Relaxed structures: Pm-3m ZrIr3(100) on Fm-3m TaN(100)

5 cells of ZrIr3(100) on 8 of TaN(100), with [02-1] along [001]; the film is strained by −0.4% and −0.4% in the plane and +0.5% along its normal. The learned potential PET-MAD placed the film on the substrate, for up to three pairs of terminations. DFT then relaxed up to 6 Å on each side of the interface, with the rest of the substrate held and the rest of the film rigid, and the same atoms of each slab alone.

The interface (45 Ir, 48 N, 48 Ta and 15 Zr atoms), relaxed in r2SCAN+rVV10:
156
Lattice="6.2063 6.2063 0 -6.2063 6.2063 0 0 0 38.4" pbc="T T F"
N -0.277 3.003 7.331
N 2.826 3.003 7.331
N -3.381 6.106 7.331
N -0.277 6.106 7.331
N 2.826 6.106 7.331
N 5.929 6.106 7.331
N -0.277 9.209 7.331
N 2.826 9.209 7.331
Ta 1.272 1.448 7.692
Ta -1.831 4.551 7.692
Ta 1.272 4.551 7.692
Ta 4.376 4.551 7.692
Ta -1.831 7.654 7.692
Ta 1.272 7.654 7.692
Ta 4.376 7.654 7.692
Ta 1.272 10.757 7.692
Ta -0.238 3.025 9.617
Ta 2.865 3.025 9.617
Ta -3.341 6.128 9.617
Ta -0.238 6.128 9.617
Ta 2.865 6.128 9.617
Ta 5.969 6.128 9.617
Ta -0.238 9.231 9.617
Ta 2.865 9.231 9.617
N 1.314 1.476 9.868
N -1.789 4.58 9.868
N 1.314 4.58 9.868
N 4.418 4.579 9.868
N -1.789 7.683 9.868
N 1.314 7.683 9.868
N 4.418 7.683 9.868
N 1.314 10.786 9.868
N -0.301 3.011 11.872
N 2.802 3.011 11.872
N -3.404 6.114 11.872
N -0.301 6.114 11.872
N 2.802 6.114 11.872
N 5.905 6.114 11.872
N -0.301 9.217 11.872
N 2.802 9.217 11.872
Ta 1.259 1.462 12.083
Ta -1.844 4.565 12.083
Ta 1.259 4.565 12.083
Ta 4.362 4.565 12.083
Ta -1.844 7.668 12.083
Ta 1.259 7.668 12.083
Ta 4.362 7.668 12.083
Ta 1.259 10.771 12.083
Ta 2.802 3.22 14.099
Ta -0.517 6.109 14.092
Ta 5.886 6.326 14.111
N 1.254 7.43 14.147
N -4.721 7.651 14.142
Ta 2.599 9.235 14.141
Ta -0.278 2.822 14.186
N -1.852 4.329 14.163
N 1.029 4.596 14.178
Ta -3.215 6.121 14.242
N 4.126 7.707 14.151
N -1.851 7.906 14.17
Ta -0.081 9.222 14.153
N -1.617 10.761 14.158
N 1.241 11.021 14.164
Ta 2.817 5.952 14.252
Ta 1.214 1.486 16.26
Ta 1.353 4.579 16.284
Ta 4.253 4.627 16.273
Ta -1.924 4.652 16.278
Ta -1.894 7.574 16.276
Ta 4.356 7.608 16.27
Ta 1.272 7.715 16.264
Ta 1.324 10.749 16.274
N -0.336 3.043 16.379
N 2.825 2.993 16.384
N -0.288 6.106 16.363
N 5.925 6.105 16.393
N -0.318 9.241 16.358
N 2.827 9.197 16.425
N -3.462 6.157 16.529
N 2.761 6.161 16.535
N 1.27 1.559 18.378
N -1.91 4.516 18.386
N 4.299 4.538 18.385
N 1.188 4.614 18.383
N -1.784 7.637 18.382
N 4.392 7.64 18.381
N 1.263 7.731 18.382
N 1.161 10.814 18.379
Ta -0.319 3.014 18.773
Ta -0.31 9.23 18.775
Ta 2.819 3.024 18.975
Ta -0.333 6.095 18.976
Ta 5.893 6.147 18.966
Ta 2.767 9.235 18.971
Ta -3.426 6.137 19.065
Ta 2.773 6.132 19.084
Ir -3.991 4.268 21.123
Ir 2.179 4.312 21.113
Ir -1.585 5.593 21.13
Ir 4.579 5.562 21.112
Ir -5.319 6.673 21.126
Ir 0.937 6.712 21.117
Ir -2.908 8.002 21.13
Ir 3.329 7.952 21.12
Ir -0.352 3.042 21.152
Ir -0.358 9.235 21.153
Ir -0.973 1.162 23.05
Zr 1.525 2.399 23.134
Zr -2.228 3.664 23.137
Ir 0.275 4.902 23.055
Ir -3.453 6.132 23.138
Zr -0.983 7.36 23.138
Ir 1.518 8.615 23.052
Ir -2.221 9.862 23.055
Zr 0.281 11.114 23.135
Zr 2.753 6.131 23.215
Ir -0.351 3.031 25.078
Ir -4.072 4.267 25.088
Ir 2.134 4.268 25.088
Ir -1.586 5.518 25.087
Ir 4.619 5.517 25.088
Ir -5.321 6.752 25.086
Ir 0.886 6.754 25.088
Ir -2.837 8.002 25.087
Ir 3.371 8 25.087
Ir -0.351 9.238 25.078
Zr 1.509 2.412 27.036
Zr -2.214 3.653 27.036
Zr 2.751 6.136 27.036
Zr -0.973 7.377 27.036
Zr 0.268 11.101 27.036
Ir -0.971 1.17 27.077
Ir 0.27 4.894 27.077
Ir -3.454 6.135 27.077
Ir 1.512 8.617 27.077
Ir -2.212 9.859 27.077
Ir -0.348 3.031 29.057
Ir -4.072 4.272 29.057
Ir 2.136 4.27 29.055
Ir -1.588 5.511 29.055
Ir 4.617 5.514 29.057
Ir -5.312 6.752 29.055
Ir 0.893 6.755 29.057
Ir -2.83 7.996 29.057
Ir 3.377 7.994 29.055
Ir -0.347 9.235 29.055
Ir -0.967 1.166 30.959
Zr 1.513 2.411 31.01
Zr -2.211 3.652 31.01
Ir 0.275 4.889 30.959
Ir -3.449 6.131 30.959
Zr 2.754 6.135 31.01
Zr -0.97 7.376 31.01
Ir 1.516 8.613 30.959
Ir -2.208 9.854 30.959
Zr 0.271 11.1 31.01

The strained slab of Pm-3m ZrIr3(100) alone (45 Ir and 15 Zr atoms), relaxed in r2SCAN+rVV10:
60
Lattice="6.2063 6.2063 0 -6.2063 6.2063 0 0 0 23.04" pbc="T T F"
Ir -0.263 3.011 6.615
Ir 2.221 4.247 6.615
Ir -3.986 4.252 6.614
Ir -1.504 5.488 6.614
Ir 4.702 5.494 6.614
Ir -5.228 6.729 6.615
Ir 0.979 6.734 6.614
Ir -2.745 7.976 6.614
Ir 3.461 7.97 6.615
Ir -0.262 9.212 6.615
Ir -0.883 1.146 8.502
Zr 1.599 2.387 8.505
Zr -2.125 3.628 8.505
Ir 0.358 4.87 8.502
Ir -3.366 6.111 8.502
Zr 2.84 6.111 8.506
Zr -0.883 7.352 8.505
Ir 1.599 8.594 8.502
Ir -2.124 9.835 8.502
Zr 0.358 11.076 8.505
Ir -0.263 3.009 10.499
Ir -3.987 4.25 10.499
Ir 2.22 4.25 10.499
Ir -1.504 5.491 10.499
Ir 4.702 5.491 10.499
Ir -5.228 6.732 10.499
Ir 0.979 6.732 10.499
Ir -2.745 7.973 10.499
Ir 3.461 7.973 10.499
Ir -0.263 9.214 10.499
Zr 1.597 2.388 12.438
Zr -2.126 3.63 12.438
Zr 2.839 6.112 12.438
Zr -0.885 7.353 12.438
Zr 0.356 11.077 12.438
Ir -0.883 1.146 12.479
Ir 0.358 4.87 12.479
Ir -3.365 6.111 12.479
Ir 1.6 8.594 12.479
Ir -2.124 9.835 12.479
Ir -0.26 3.007 14.458
Ir -3.984 4.249 14.458
Ir 2.224 4.246 14.457
Ir -1.5 5.487 14.457
Ir 4.705 5.49 14.458
Ir -5.224 6.729 14.457
Ir 0.981 6.731 14.458
Ir -2.742 7.972 14.458
Ir 3.465 7.97 14.457
Ir -0.259 9.211 14.457
Ir -0.878 1.142 16.361
Zr 1.601 2.388 16.412
Zr -2.123 3.629 16.412
Ir 0.363 4.866 16.361
Ir -3.361 6.107 16.361
Zr 2.842 6.111 16.412
Zr -0.882 7.352 16.412
Ir 1.604 8.59 16.361
Ir -2.12 9.831 16.361
Zr 0.359 11.076 16.412

The interface (45 Ir, 48 N, 48 Ta and 15 Zr atoms), relaxed in r2SCAN+rVV10:
156
Lattice="6.2063 6.2063 0 -6.2063 6.2063 0 0 0 38.4" pbc="T T F"
N -0.277 3.003 7.411
N 2.826 3.003 7.411
N -3.381 6.106 7.411
N -0.277 6.106 7.411
N 2.826 6.106 7.411
N 5.929 6.106 7.411
N -0.277 9.209 7.411
N 2.826 9.209 7.411
Ta 1.272 1.448 7.772
Ta -1.831 4.551 7.772
Ta 1.272 4.551 7.772
Ta 4.376 4.551 7.772
Ta -1.831 7.654 7.772
Ta 1.272 7.654 7.772
Ta 4.376 7.654 7.772
Ta 1.272 10.757 7.772
Ta -0.238 3.025 9.697
Ta 2.865 3.025 9.697
Ta -3.341 6.128 9.697
Ta -0.238 6.128 9.697
Ta 2.865 6.128 9.697
Ta 5.969 6.128 9.697
Ta -0.238 9.231 9.697
Ta 2.865 9.231 9.697
N 1.314 1.476 9.949
N -1.789 4.58 9.949
N 1.314 4.58 9.949
N 4.418 4.579 9.949
N -1.789 7.683 9.949
N 1.314 7.683 9.949
N 4.418 7.683 9.949
N 1.314 10.786 9.949
N -0.301 3.011 11.952
N 2.802 3.011 11.952
N -3.404 6.114 11.952
N -0.301 6.114 11.952
N 2.802 6.114 11.952
N 5.905 6.114 11.952
N -0.301 9.217 11.952
N 2.802 9.217 11.952
Ta 1.259 1.462 12.163
Ta -1.844 4.565 12.163
Ta 1.259 4.565 12.163
Ta 4.362 4.565 12.163
Ta -1.844 7.668 12.163
Ta 1.259 7.668 12.163
Ta 4.362 7.668 12.163
Ta 1.259 10.771 12.163
Ta 2.725 2.985 14.198
Ta -0.12 3.08 14.189
N 1.329 4.746 14.224
Ta -0.418 6.121 14.159
Ta 3.005 6.139 14.214
Ta 5.745 6.147 14.208
Ta -3.282 6.177 14.152
N 4.373 7.911 14.19
Ta -0.132 9.179 14.19
Ta 2.638 9.253 14.21
N 1.224 10.965 14.236
N 1.237 1.358 14.422
N 4.394 4.399 14.372
N -1.863 4.478 14.407
N 1.293 7.507 14.4
N -1.819 7.771 14.454
Ta 4.381 7.558 16.248
Ta 1.237 4.484 16.344
Ta 1.258 10.626 16.343
N -0.266 2.931 16.413
N -3.41 6.04 16.367
N -0.258 6.093 16.369
N 2.756 6.099 16.431
N 5.962 6.056 16.439
N 2.893 9.203 16.411
N 2.847 2.995 16.484
N -0.335 9.165 16.459
Ta 4.384 4.585 16.602
Ta 1.258 7.657 16.635
Ta 1.328 1.425 16.678
Ta -1.817 4.575 16.668
Ta -1.851 7.578 16.698
N 4.404 7.683 18.287
N 1.247 4.573 18.389
N 1.263 10.759 18.388
Ta -0.112 0.184 18.726
Ta -0.574 3.225 18.725
Ta 3.095 5.978 18.69
Ta 2.638 8.937 18.68
N 1.198 1.829 18.845
Ta 2.796 3.127 18.84
N -2.225 4.524 18.826
Ta -0.352 6.052 18.779
Ta -3.475 6.16 18.772
N 1.277 7.311 18.799
Ta -0.184 9.201 18.832
N -1.501 10.798 18.769
N -1.856 7.735 18.907
Zr -1.88 7.683 21.146
Ir 4.319 7.681 21.07
Zr 0.662 2.568 21.204
Zr -2.974 4.032 21.182
Ir 2.975 3.984 21.247
Ir -0.539 5.173 21.223
Ir -4.394 6.342 21.22
Zr 1.773 6.59 21.183
Ir 0.625 9.029 21.248
Zr -0.798 11.341 21.196
Ir -0.064 0.83 23.139
Ir -1.241 3.3 23.137
Ir -2.475 5.826 23.13
Ir 3.675 5.863 23.138
Ir -0.026 7.089 23.13
Ir -3.739 8.274 23.135
Ir 2.501 8.329 23.133
Ir -1.289 9.538 23.132
Ir 1.222 10.796 23.15
Ir 1.213 4.586 23.155
Zr 0.599 2.709 25.132
Zr -3.116 3.963 25.131
Ir 3.067 3.962 25.142
Ir -0.634 5.201 25.143
Ir -4.367 6.432 25.144
Zr 1.836 6.455 25.133
Zr -1.884 7.685 25.143
Ir 0.601 8.939 25.139
Zr -0.653 11.406 25.133
Ir 4.321 7.685 25.16
Ir -0.023 0.858 27.102
Ir -1.264 3.34 27.103
Ir 1.219 4.582 27.102
Ir -2.505 5.823 27.102
Ir 3.701 5.823 27.103
Ir -0.023 7.064 27.103
Ir -3.747 8.305 27.103
Ir 2.46 8.306 27.102
Ir -1.264 9.547 27.102
Ir 1.218 10.788 27.103
Zr 0.599 2.722 29.068
Zr -3.125 3.963 29.068
Ir 3.08 3.962 29.107
Ir -0.644 5.203 29.107
Ir -4.368 6.445 29.107
Zr 1.84 6.446 29.068
Zr -1.884 7.687 29.068
Ir 4.321 7.686 29.107
Ir 0.597 8.927 29.107
Zr -0.643 11.411 29.068
Ir -0.021 0.86 30.961
Ir -1.261 3.338 30.962
Ir 1.22 4.584 30.961
Ir -2.504 5.825 30.961
Ir 3.703 5.82 30.962
Ir -0.02 7.062 30.962
Ir -3.744 8.303 30.962
Ir 2.461 8.308 30.961
Ir -1.262 9.549 30.961
Ir 1.221 10.785 30.962

The strained slab of Pm-3m ZrIr3(100) alone (45 Ir and 15 Zr atoms), relaxed in r2SCAN+rVV10:
60
Lattice="6.2063 6.2063 0 -6.2063 6.2063 0 0 0 23.04" pbc="T T F"
Zr 0.659 2.737 6.663
Zr -3.065 3.978 6.663
Ir 3.142 3.978 6.718
Ir -0.581 5.219 6.718
Ir -4.305 6.46 6.718
Zr 1.9 6.461 6.663
Zr -1.824 7.702 6.663
Ir 4.383 7.701 6.718
Ir 0.66 8.943 6.718
Zr -0.582 11.426 6.663
Ir 0.039 0.875 8.597
Ir -1.203 3.357 8.597
Ir 1.28 4.598 8.597
Ir -2.444 5.84 8.597
Ir 3.762 5.84 8.597
Ir 0.039 7.081 8.597
Ir -3.685 8.322 8.597
Ir 2.521 8.322 8.597
Ir -1.202 9.564 8.597
Ir 1.28 10.805 8.597
Zr 0.659 2.737 10.596
Zr -3.064 3.978 10.596
Ir 3.142 3.978 10.588
Ir -0.582 5.219 10.588
Ir -4.306 6.46 10.588
Zr 1.901 6.461 10.596
Zr -1.823 7.702 10.596
Ir 4.383 7.702 10.588
Ir 0.66 8.943 10.588
Zr -0.582 11.426 10.596
Ir 0.039 0.875 12.551
Ir -1.203 3.357 12.551
Ir 1.28 4.599 12.551
Ir -2.443 5.84 12.551
Ir 3.762 5.839 12.551
Ir 0.039 7.081 12.551
Ir -3.685 8.322 12.551
Ir 2.522 8.322 12.551
Ir -1.202 9.564 12.551
Ir 1.28 10.805 12.551
Zr 0.66 2.739 14.517
Zr -3.064 3.98 14.517
Zr 1.901 6.463 14.517
Zr -1.822 7.704 14.517
Zr -0.581 11.428 14.517
Ir 3.141 3.979 14.556
Ir -0.582 5.22 14.556
Ir -4.306 6.462 14.556
Ir 4.383 7.703 14.556
Ir 0.659 8.944 14.556
Ir 0.04 0.877 16.41
Ir -1.2 3.355 16.411
Ir 1.282 4.601 16.41
Ir -2.442 5.842 16.41
Ir 3.765 5.837 16.411
Ir 0.041 7.079 16.411
Ir -3.682 8.32 16.411
Ir 2.523 8.325 16.41
Ir -1.201 9.566 16.41
Ir 1.283 10.802 16.411
